Relaxed crystal structures

Ni8GaB15O32 (P1), relaxed in r2SCAN+U:
{"group": "P1", "cell": {"a": 7.151, "b": 7.142, "c": 9.295, "alpha": 100.95, "beta": 101.64, "gamma": 102.24}, "sites": [["Ni", "1a", 0.7014, 0.5486, 0], ["Ni", "1a", 0.4712, 0.8111, 0.5088], ["Ni", "1a", 0.3168, 0.4466, -0.0004], ["Ni", "1a", 0.0636, 0.714, 0.5118], ["Ni", "1a", 0.2192, 0.0592, 0.0074], ["Ni", "1a", 0.9659, 0.3083, 0.5085], ["Ni", "1a", 0.8157, 0.9595, 0.0067], ["Ni", "1a", 0.5623, 0.2122, 0.5085], ["Ga", "1a", 0.1464, 0.7309, 0.1827], ["B", "1a", 0.3979, 0.499, 0.6905], ["B", "1a", 0.3804, 0.766, 0.8209], ["B", "1a", 0.1358, 0.0307, 0.3293], ["B", "1a", 0.5247, 0.1217, 0.8211], ["B", "1a", 0.273, 0.3812, 0.3215], ["B", "1a", 0.9892, 0.3715, 0.1902], ["B", "1a", 0.2558, 0.1416, 0.6925], ["B", "1a", 0.643, 0.2416, 0.1946], ["B", "1a", 0.8994, 1.0005, 0.694], ["B", "1a", 0.8811, 0.267, 0.8225], ["B", "1a", 0.6302, 0.5164, 0.3211], ["B", "1a", 0.0234, 0.6233, 0.8207], ["B", "1a", 0.782, 0.8759, 0.3254], ["B", "1a", 0.5237, 0.886, 0.1864], ["B", "1a", 0.7555, 0.6422, 0.6927], ["O", "1a", 0.9402, 0.528, 0.1325], ["O", "1a", 0.7388, 0.8212, 0.6458], ["O", "1a", 0.5415, 0.9434, 0.869], ["O", "1a", 0.7951, 0.6938, 0.3699], ["O", "1a", 0.2023, 0.7841, 0.869], ["O", "1a", 0.4525, 0.5412, 0.3681], ["O", "1a", 0.3644, 0.7157, 0.1279], ["O", "1a", 0.077, 0.982, 0.6479], ["O", "1a", 0.0776, 0.9563, 0.1537], ["O", "1a", 0.3296, 0.6743, 0.6505], ["O", "1a", 0.4489, 0.59, 0.8594], ["O", "1a", 0.2091, 0.864, 0.3842], ["O", "1a", 0.35, 0.1899, 0.8627], ["O", "1a", 0.0957, 0.4433, 0.3615], ["O", "1a", 0.1765, 0.3284, 0.1521], ["O", "1a", 0.4313, 0.0758, 0.6531], ["O", "1a", 0.4858, 0.0627, 0.1446], ["O", "1a", 0.2371, 0.3201, 0.645], ["O", "1a", 0.0428, 0.4463, 0.8704], ["O", "1a", 0.296, 0.2073, 0.3737], ["O", "1a", 0.7025, 0.2818, 0.8694], ["O", "1a", 0.9576, 0.0401, 0.3778], ["O", "1a", 0.8188, 0.2097, 0.1516], ["O", "1a", 0.5762, 0.4821, 0.6437], ["O", "1a", 0.5753, 0.4153, 0.1519], ["O", "1a", 0.8306, 0.1747, 0.6523], ["O", "1a", 0.9501, 0.0937, 0.8636], ["O", "1a", 0.6955, 0.3411, 0.3645], ["O", "1a", 0.8496, 0.6905, 0.863], ["O", "1a", 0.6054, 0.9387, 0.36], ["O", "1a", 0.701, 0.8272, 0.1531], ["O", "1a", 0.9293, 0.5736, 0.6518]]}

PbNi7B16O32 (C2), relaxed in r2SCAN+U:
{"group": "C2", "cell": {"a": 8.884, "b": 11.353, "c": 9.434, "beta": 108.12}, "sites": [["Pb", "2a", 0, 0, 0], ["Ni", "2a", 0, 0.5015, 0], ["Ni", "2b", 0, 0.2563, 0.5], ["Ni", "2b", 0, 0.7518, 0.5], ["Ni", "4c", 0.2428, 0.6723, 0.0005], ["Ni", "4c", 0.2481, 0.9115, 0.4967], ["B", "4c", 0.0604, 0.5265, 0.6835], ["B", "4c", 0.0644, 0.7744, 0.196], ["B", "4c", 0.0649, 0.0322, 0.6788], ["B", "4c", 0.0696, 0.2808, 0.1929], ["B", "4c", 0.1784, 0.3805, 0.8035], ["B", "4c", 0.1878, 0.6342, 0.3198], ["B", "4c", 0.1898, 0.8917, 0.8033], ["B", "4c", 0.1924, 0.1394, 0.3174], ["O", "4c", 0.1016, 0.2857, 0.856], ["O", "4c", 0.1058, 0.7975, 0.859], ["O", "4c", 0.1068, 0.0407, 0.3567], ["O", "4c", 0.1094, 0.4067, 0.6391], ["O", "4c", 0.1105, 0.536, 0.3641], ["O", "4c", 0.1113, 0.6561, 0.1492], ["O", "4c", 0.1127, 0.9081, 0.6359], ["O", "4c", 0.1313, 0.7517, 0.3604], ["O", "4c", 0.1326, 0.1705, 0.154], ["O", "4c", 0.134, 0.5018, 0.8504], ["O", "4c", 0.1379, 0.6236, 0.6345], ["O", "4c", 0.139, 0.2581, 0.362], ["O", "4c", 0.1411, 0.1283, 0.6281], ["O", "4c", 0.1408, 0.3797, 0.1443], ["O", "4c", 0.1527, 0.013, 0.8377], ["O", "4c", 0.1564, 0.863, 0.1558]]}

Ni8ScB15O32 (P1), relaxed in r2SCAN+U:
{"group": "P1", "cell": {"a": 7.147, "b": 7.1, "c": 9.38, "alpha": 100.27, "beta": 102.04, "gamma": 101.48}, "sites": [["Ni", "1a", 0.7014, 0.5486, 0], ["Ni", "1a", 0.4772, 0.8196, 0.5202], ["Ni", "1a", 0.3187, 0.442, -0.0041], ["Ni", "1a", 0.0616, 0.7188, 0.5236], ["Ni", "1a", 0.2182, 0.0469, 0.0127], ["Ni", "1a", 0.9649, 0.3061, 0.5095], ["Ni", "1a", 0.8248, 0.9532, 0.0118], ["Ni", "1a", 0.5613, 0.2119, 0.5112], ["Sc", "1a", 0.185, 0.6922, 0.2243], ["B", "1a", 0.3986, 0.4986, 0.6909], ["B", "1a", 0.381, 0.7639, 0.8228], ["B", "1a", 0.1365, 0.0218, 0.331], ["B", "1a", 0.5263, 0.1202, 0.8264], ["B", "1a", 0.269, 0.374, 0.3214], ["B", "1a", 0.9778, 0.3635, 0.1835], ["B", "1a", 0.2572, 0.1422, 0.697], ["B", "1a", 0.6409, 0.2402, 0.1952], ["B", "1a", 0.9006, 1.0014, 0.6984], ["B", "1a", 0.8807, 0.2651, 0.8262], ["B", "1a", 0.6291, 0.5155, 0.3205], ["B", "1a", 0.0243, 0.6202, 0.8234], ["B", "1a", 0.7818, 0.8747, 0.3263], ["B", "1a", 0.5271, 0.8831, 0.1783], ["B", "1a", 0.7565, 0.6405, 0.6946], ["O", "1a", 0.9322, 0.5214, 0.128], ["O", "1a", 0.7416, 0.8221, 0.648], ["O", "1a", 0.5431, 0.9389, 0.8727], ["O", "1a", 0.7938, 0.6902, 0.3719], ["O", "1a", 0.2005, 0.7807, 0.8664], ["O", "1a", 0.444, 0.5426, 0.3623], ["O", "1a", 0.3722, 0.7186, 0.1102], ["O", "1a", 0.0784, 0.9851, 0.6535], ["O", "1a", 0.0911, 0.9361, 0.1672], ["O", "1a", 0.3307, 0.6768, 0.6526], ["O", "1a", 0.45, 0.5847, 0.8574], ["O", "1a", 0.2171, 0.8763, 0.4122], ["O", "1a", 0.3487, 0.1865, 0.8663], ["O", "1a", 0.0945, 0.4454, 0.3585], ["O", "1a", 0.1735, 0.3264, 0.1523], ["O", "1a", 0.4357, 0.0792, 0.6611], ["O", "1a", 0.487, 0.0639, 0.1435], ["O", "1a", 0.2379, 0.321, 0.6464], ["O", "1a", 0.0434, 0.4413, 0.872], ["O", "1a", 0.2953, 0.2047, 0.3753], ["O", "1a", 0.7027, 0.2797, 0.8732], ["O", "1a", 0.956, 0.0378, 0.3791], ["O", "1a", 0.8167, 0.2022, 0.1538], ["O", "1a", 0.5764, 0.4826, 0.643], ["O", "1a", 0.5751, 0.4161, 0.1538], ["O", "1a", 0.8299, 0.1757, 0.6562], ["O", "1a", 0.9494, 0.0891, 0.8664], ["O", "1a", 0.6917, 0.3381, 0.3648], ["O", "1a", 0.8494, 0.6871, 0.8625], ["O", "1a", 0.6005, 0.9326, 0.3564], ["O", "1a", 0.7091, 0.8281, 0.156], ["O", "1a", 0.9289, 0.5698, 0.6543]]}

MgNi7B16O32 (C2), relaxed in r2SCAN+U:
{"group": "C2", "cell": {"a": 8.852, "b": 11.064, "c": 9.259, "beta": 108.31}, "sites": [["Mg", "2a", 0, 0, 0], ["Ni", "2a", 0, 0.5021, 0], ["Ni", "2b", 0, 0.2523, 0.5], ["Ni", "2b", 0, 0.7523, 0.5], ["Ni", "4c", 0.2491, 0.6562, 0.0002], ["Ni", "4c", 0.2499, 0.9053, 0.4999], ["B", "4c", 0.0615, 0.0252, 0.6853], ["B", "4c", 0.061, 0.5249, 0.6852], ["B", "4c", 0.0616, 0.2746, 0.185], ["B", "4c", 0.0618, 0.7749, 0.1859], ["B", "4c", 0.1883, 0.382, 0.8141], ["B", "4c", 0.1889, 0.1327, 0.3145], ["B", "4c", 0.189, 0.6326, 0.3152], ["B", "4c", 0.189, 0.8832, 0.8146], ["O", "4c", 0.1095, 0.7842, 0.8626], ["O", "4c", 0.1098, 0.0338, 0.3626], ["O", "4c", 0.1095, 0.2834, 0.8626], ["O", "4c", 0.11, 0.5336, 0.3629], ["O", "4c", 0.1147, 0.1536, 0.1434], ["O", "4c", 0.1148, 0.4036, 0.6439], ["O", "4c", 0.1151, 0.6537, 0.1445], ["O", "4c", 0.1152, 0.9038, 0.644], ["O", "4c", 0.1348, 0.0041, 0.8556], ["O", "4c", 0.1349, 0.2538, 0.3556], ["O", "4c", 0.1347, 0.5036, 0.8557], ["O", "4c", 0.1348, 0.7537, 0.3562], ["O", "4c", 0.1401, 0.1241, 0.6369], ["O", "4c", 0.1401, 0.3739, 0.1372], ["O", "4c", 0.1401, 0.6239, 0.6376], ["O", "4c", 0.1412, 0.8735, 0.138]]}

TlNi8B15O32 (P1), relaxed in r2SCAN+U:
{"group": "P1", "cell": {"a": 7.222, "b": 7.188, "c": 9.31, "alpha": 100.58, "beta": 101.98, "gamma": 102.04}, "sites": [["Ni", "1a", 0.7014, 0.5486, 0], ["Ni", "1a", 0.4799, 0.8186, 0.51], ["Ni", "1a", 0.3295, 0.4408, -0.0019], ["Ni", "1a", 0.073, 0.7205, 0.5134], ["Ni", "1a", 0.2306, 0.0662, 0.0115], ["Ni", "1a", 0.9743, 0.3107, 0.5132], ["Ni", "1a", 0.8275, 0.9692, 0.0127], ["Ni", "1a", 0.5687, 0.2196, 0.5135], ["Tl", "1a", 0.1533, 0.7163, 0.1563], ["B", "1a", 0.4072, 0.5035, 0.6924], ["B", "1a", 0.3886, 0.7676, 0.8234], ["B", "1a", 0.1488, 0.0382, 0.3361], ["B", "1a", 0.5332, 0.1221, 0.8241], ["B", "1a", 0.2787, 0.3894, 0.3267], ["B", "1a", 0.9873, 0.3712, 0.2], ["B", "1a", 0.2648, 0.1454, 0.6958], ["B", "1a", 0.6471, 0.2429, 0.2014], ["B", "1a", 0.9098, 1.0053, 0.6986], ["B", "1a", 0.888, 0.2687, 0.8264], ["B", "1a", 0.6346, 0.5201, 0.3255], ["B", "1a", 0.03, 0.625, 0.8215], ["B", "1a", 0.7981, 0.8803, 0.3324], ["B", "1a", 0.5495, 0.8911, 0.1893], ["B", "1a", 0.7645, 0.6482, 0.6961], ["O", "1a", 0.9153, 0.5172, 0.1439], ["O", "1a", 0.7496, 0.8277, 0.6508], ["O", "1a", 0.5479, 0.9441, 0.8723], ["O", "1a", 0.8009, 0.6952, 0.3753], ["O", "1a", 0.2106, 0.7833, 0.8733], ["O", "1a", 0.4579, 0.548, 0.3715], ["O", "1a", 0.4116, 0.7125, 0.1227], ["O", "1a", 0.0869, 0.9877, 0.6541], ["O", "1a", 0.0881, 0.9875, 0.1599], ["O", "1a", 0.338, 0.6789, 0.6535], ["O", "1a", 0.4577, 0.5909, 0.8599], ["O", "1a", 0.2228, 0.8781, 0.3931], ["O", "1a", 0.3592, 0.1906, 0.8662], ["O", "1a", 0.1008, 0.447, 0.3691], ["O", "1a", 0.1784, 0.3442, 0.1584], ["O", "1a", 0.44, 0.0811, 0.6577], ["O", "1a", 0.4957, 0.0626, 0.1488], ["O", "1a", 0.2478, 0.3248, 0.6492], ["O", "1a", 0.0488, 0.449, 0.8756], ["O", "1a", 0.3058, 0.2177, 0.3795], ["O", "1a", 0.71, 0.2809, 0.8729], ["O", "1a", 0.971, 0.0438, 0.3869], ["O", "1a", 0.8231, 0.2077, 0.163], ["O", "1a", 0.5858, 0.4894, 0.6471], ["O", "1a", 0.5751, 0.4123, 0.1564], ["O", "1a", 0.84, 0.1793, 0.6571], ["O", "1a", 0.9598, 0.0982, 0.8684], ["O", "1a", 0.6993, 0.345, 0.3701], ["O", "1a", 0.8596, 0.693, 0.8671], ["O", "1a", 0.621, 0.9419, 0.3622], ["O", "1a", 0.7286, 0.8374, 0.16], ["O", "1a", 0.9373, 0.5787, 0.6555]]}

Ni7SnB16O32 (C2), relaxed in r2SCAN+U:
{"group": "C2", "cell": {"a": 8.866, "b": 11.301, "c": 9.435, "beta": 108.14}, "sites": [["Ni", "2a", 0, 0, 0], ["Ni", "2a", 0, 0.4975, 0], ["Ni", "2b", 0, 0.2476, 0.5], ["Ni", "4c", 0.2472, 0.4131, 0.4977], ["Ni", "4c", 0.2489, 0.6553, 0.9972], ["Sn", "2b", 0, 0.7431, 0.5], ["B", "4c", 0.0609, 0.2718, 0.1837], ["B", "4c", 0.0635, 0.518, 0.6934], ["B", "4c", 0.0629, 0.7746, 0.1786], ["B", "4c", 0.068, 0.0259, 0.6935], ["B", "4c", 0.181, 0.1268, 0.3063], ["B", "4c", 0.1885, 0.3783, 0.818], ["B", "4c", 0.1891, 0.6337, 0.3037], ["B", "4c", 0.1922, 0.8842, 0.819], ["O", "4c", 0.1036, 0.0312, 0.3571], ["O", "4c", 0.1071, 0.5384, 0.3591], ["O", "4c", 0.1086, 0.7845, 0.8597], ["O", "4c", 0.1101, 0.2805, 0.8631], ["O", "4c", 0.112, 0.1518, 0.1416], ["O", "4c", 0.1124, 0.6508, 0.1359], ["O", "4c", 0.1137, 0.4001, 0.6477], ["O", "4c", 0.1308, 0.9147, 0.6568], ["O", "4c", 0.1325, 0.4967, 0.8579], ["O", "4c", 0.1352, 0.2484, 0.3517], ["O", "4c", 0.1379, 0.0035, 0.8635], ["O", "4c", 0.1376, 0.3691, 0.1336], ["O", "4c", 0.1404, 0.8715, 0.1301], ["O", "4c", 0.1407, 0.1243, 0.6446], ["O", "4c", 0.1467, 0.7537, 0.3387], ["O", "4c", 0.1511, 0.6104, 0.65]]}

ZnNi7B16O32 (C2), relaxed in r2SCAN+U:
{"group": "C2", "cell": {"a": 8.848, "b": 11.079, "c": 9.264, "beta": 108.21}, "sites": [["Zn", "2a", 0, 0, 0], ["Ni", "2a", 0, 0.5052, 0], ["Ni", "2b", 0, 0.2554, 0.5], ["Ni", "2b", 0, 0.755, 0.5], ["Ni", "4c", 0.2495, 0.1588, 0], ["Ni", "4c", 0.2498, 0.9083, 0.4999], ["B", "4c", 0.0607, 0.0282, 0.6848], ["B", "4c", 0.0608, 0.5279, 0.6849], ["B", "4c", 0.0622, 0.2782, 0.1857], ["B", "4c", 0.0618, 0.7771, 0.1861], ["B", "4c", 0.1874, 0.3851, 0.8136], ["B", "4c", 0.1894, 0.1361, 0.3149], ["B", "4c", 0.1893, 0.6352, 0.3152], ["B", "4c", 0.1885, 0.8859, 0.8143], ["O", "4c", 0.1088, 0.2866, 0.8622], ["O", "4c", 0.1093, 0.7871, 0.8627], ["O", "4c", 0.1102, 0.037, 0.3626], ["O", "4c", 0.1102, 0.5364, 0.3629], ["O", "4c", 0.1146, 0.4067, 0.6437], ["O", "4c", 0.1147, 0.9069, 0.644], ["O", "4c", 0.1163, 0.1581, 0.1451], ["O", "4c", 0.1156, 0.6563, 0.1446], ["O", "4c", 0.1348, 0.0072, 0.8552], ["O", "4c", 0.1354, 0.2572, 0.3566], ["O", "4c", 0.1346, 0.5066, 0.8554], ["O", "4c", 0.1347, 0.7561, 0.3561], ["O", "4c", 0.1398, 0.1269, 0.6369], ["O", "4c", 0.1396, 0.6269, 0.6371], ["O", "4c", 0.1406, 0.3774, 0.1377], ["O", "4c", 0.1421, 0.8755, 0.1391]]}

Ni8AlB15O32 (P1), relaxed in r2SCAN+U:
{"group": "P1", "cell": {"a": 7.137, "b": 7.131, "c": 9.29, "alpha": 101.06, "beta": 101.58, "gamma": 102.31}, "sites": [["Ni", "1a", 0.7014, 0.5486, 0], ["Ni", "1a", 0.4671, 0.809, 0.507], ["Ni", "1a", 0.3127, 0.4493, -0.0001], ["Ni", "1a", 0.06, 0.7122, 0.5098], ["Ni", "1a", 0.2149, 0.0581, 0.0055], ["Ni", "1a", 0.9625, 0.3072, 0.5063], ["Ni", "1a", 0.8115, 0.9582, 0.0049], ["Ni", "1a", 0.5591, 0.2102, 0.5063], ["Al", "1a", 0.1422, 0.7367, 0.1854], ["B", "1a", 0.3942, 0.4977, 0.6892], ["B", "1a", 0.3774, 0.7656, 0.8194], ["B", "1a", 0.131, 0.0275, 0.3264], ["B", "1a", 0.5213, 0.1217, 0.8196], ["B", "1a", 0.2698, 0.3784, 0.3194], ["B", "1a", 0.9882, 0.3733, 0.1876], ["B", "1a", 0.2522, 0.1405, 0.6908], ["B", "1a", 0.6405, 0.2415, 0.1921], ["B", "1a", 0.8955, 0.999, 0.692], ["B", "1a", 0.878, 0.2662, 0.8205], ["B", "1a", 0.6275, 0.5156, 0.3195], ["B", "1a", 0.0203, 0.6226, 0.8188], ["B", "1a", 0.7766, 0.875, 0.3231], ["B", "1a", 0.516, 0.8848, 0.185], ["B", "1a", 0.7518, 0.6406, 0.6908], ["O", "1a", 0.9475, 0.5348, 0.1322], ["O", "1a", 0.7346, 0.8195, 0.6438], ["O", "1a", 0.5386, 0.9434, 0.8673], ["O", "1a", 0.7916, 0.6936, 0.3682], ["O", "1a", 0.1991, 0.784, 0.867], ["O", "1a", 0.4494, 0.539, 0.3665], ["O", "1a", 0.3509, 0.7185, 0.1302], ["O", "1a", 0.0732, 0.9803, 0.6455], ["O", "1a", 0.073, 0.9477, 0.1511], ["O", "1a", 0.3263, 0.6731, 0.6489], ["O", "1a", 0.4456, 0.5898, 0.8585], ["O", "1a", 0.2029, 0.8583, 0.3784], ["O", "1a", 0.3466, 0.1899, 0.8611], ["O", "1a", 0.0931, 0.4419, 0.3594], ["O", "1a", 0.1741, 0.3249, 0.1497], ["O", "1a", 0.4277, 0.0743, 0.6511], ["O", "1a", 0.4823, 0.0628, 0.1426], ["O", "1a", 0.2332, 0.3187, 0.6431], ["O", "1a", 0.04, 0.4454, 0.8678], ["O", "1a", 0.2921, 0.2038, 0.371], ["O", "1a", 0.6997, 0.2821, 0.8679], ["O", "1a", 0.9531, 0.0389, 0.3748], ["O", "1a", 0.8164, 0.2114, 0.1481], ["O", "1a", 0.5724, 0.4801, 0.6421], ["O", "1a", 0.5734, 0.4161, 0.1501], ["O", "1a", 0.8269, 0.1733, 0.6502], ["O", "1a", 0.9465, 0.0924, 0.8616], ["O", "1a", 0.693, 0.3402, 0.3623], ["O", "1a", 0.8461, 0.6896, 0.861], ["O", "1a", 0.6006, 0.9384, 0.3589], ["O", "1a", 0.6932, 0.8251, 0.151], ["O", "1a", 0.9258, 0.5723, 0.6497]]}

Ni8InB15O32 (P1), relaxed in r2SCAN+U:
{"group": "P1", "cell": {"a": 7.208, "b": 7.17, "c": 9.302, "alpha": 100.79, "beta": 101.9, "gamma": 102.02}, "sites": [["Ni", "1a", 0.7014, 0.5486, 0], ["Ni", "1a", 0.4795, 0.8169, 0.5096], ["Ni", "1a", 0.3283, 0.4423, -0.0022], ["Ni", "1a", 0.0718, 0.7184, 0.5125], ["Ni", "1a", 0.2294, 0.0649, 0.0099], ["Ni", "1a", 0.9733, 0.3102, 0.5114], ["Ni", "1a", 0.8258, 0.9659, 0.0102], ["Ni", "1a", 0.5681, 0.2174, 0.5113], ["In", "1a", 0.1529, 0.7196, 0.1645], ["B", "1a", 0.4061, 0.5026, 0.6913], ["B", "1a", 0.3874, 0.7674, 0.8226], ["B", "1a", 0.1462, 0.0363, 0.333], ["B", "1a", 0.5323, 0.1219, 0.8226], ["B", "1a", 0.2778, 0.3877, 0.3247], ["B", "1a", 0.9865, 0.3707, 0.1961], ["B", "1a", 0.2638, 0.1444, 0.6941], ["B", "1a", 0.647, 0.2413, 0.1991], ["B", "1a", 0.9088, 1.0047, 0.6972], ["B", "1a", 0.8876, 0.2691, 0.8257], ["B", "1a", 0.6344, 0.5186, 0.3239], ["B", "1a", 0.0294, 0.6254, 0.8214], ["B", "1a", 0.7952, 0.8787, 0.3299], ["B", "1a", 0.544, 0.8873, 0.1867], ["B", "1a", 0.7635, 0.6471, 0.695], ["O", "1a", 0.9206, 0.518, 0.1391], ["O", "1a", 0.7484, 0.8266, 0.6493], ["O", "1a", 0.5473, 0.9439, 0.8709], ["O", "1a", 0.8006, 0.6943, 0.3734], ["O", "1a", 0.2095, 0.7842, 0.8726], ["O", "1a", 0.4575, 0.5464, 0.3704], ["O", "1a", 0.4003, 0.7119, 0.1227], ["O", "1a", 0.0857, 0.9862, 0.6519], ["O", "1a", 0.0869, 0.9778, 0.1567], ["O", "1a", 0.3366, 0.678, 0.6523], ["O", "1a", 0.4565, 0.591, 0.8591], ["O", "1a", 0.2204, 0.8734, 0.3888], ["O", "1a", 0.3581, 0.1904, 0.8644], ["O", "1a", 0.1001, 0.4467, 0.3668], ["O", "1a", 0.179, 0.3424, 0.1563], ["O", "1a", 0.439, 0.0794, 0.6555], ["O", "1a", 0.4942, 0.0614, 0.147], ["O", "1a", 0.2463, 0.3236, 0.6475], ["O", "1a", 0.0485, 0.4502, 0.876], ["O", "1a", 0.3038, 0.215, 0.3768], ["O", "1a", 0.7089, 0.2811, 0.8714], ["O", "1a", 0.969, 0.0425, 0.3838], ["O", "1a", 0.8229, 0.2063, 0.16], ["O", "1a", 0.5847, 0.4878, 0.6457], ["O", "1a", 0.5759, 0.412, 0.155], ["O", "1a", 0.8397, 0.1791, 0.6559], ["O", "1a", 0.9591, 0.0979, 0.867], ["O", "1a", 0.6993, 0.3435, 0.3685], ["O", "1a", 0.8581, 0.6934, 0.8661], ["O", "1a", 0.6185, 0.9406, 0.361], ["O", "1a", 0.7235, 0.8336, 0.1573], ["O", "1a", 0.9366, 0.5775, 0.6547]]}
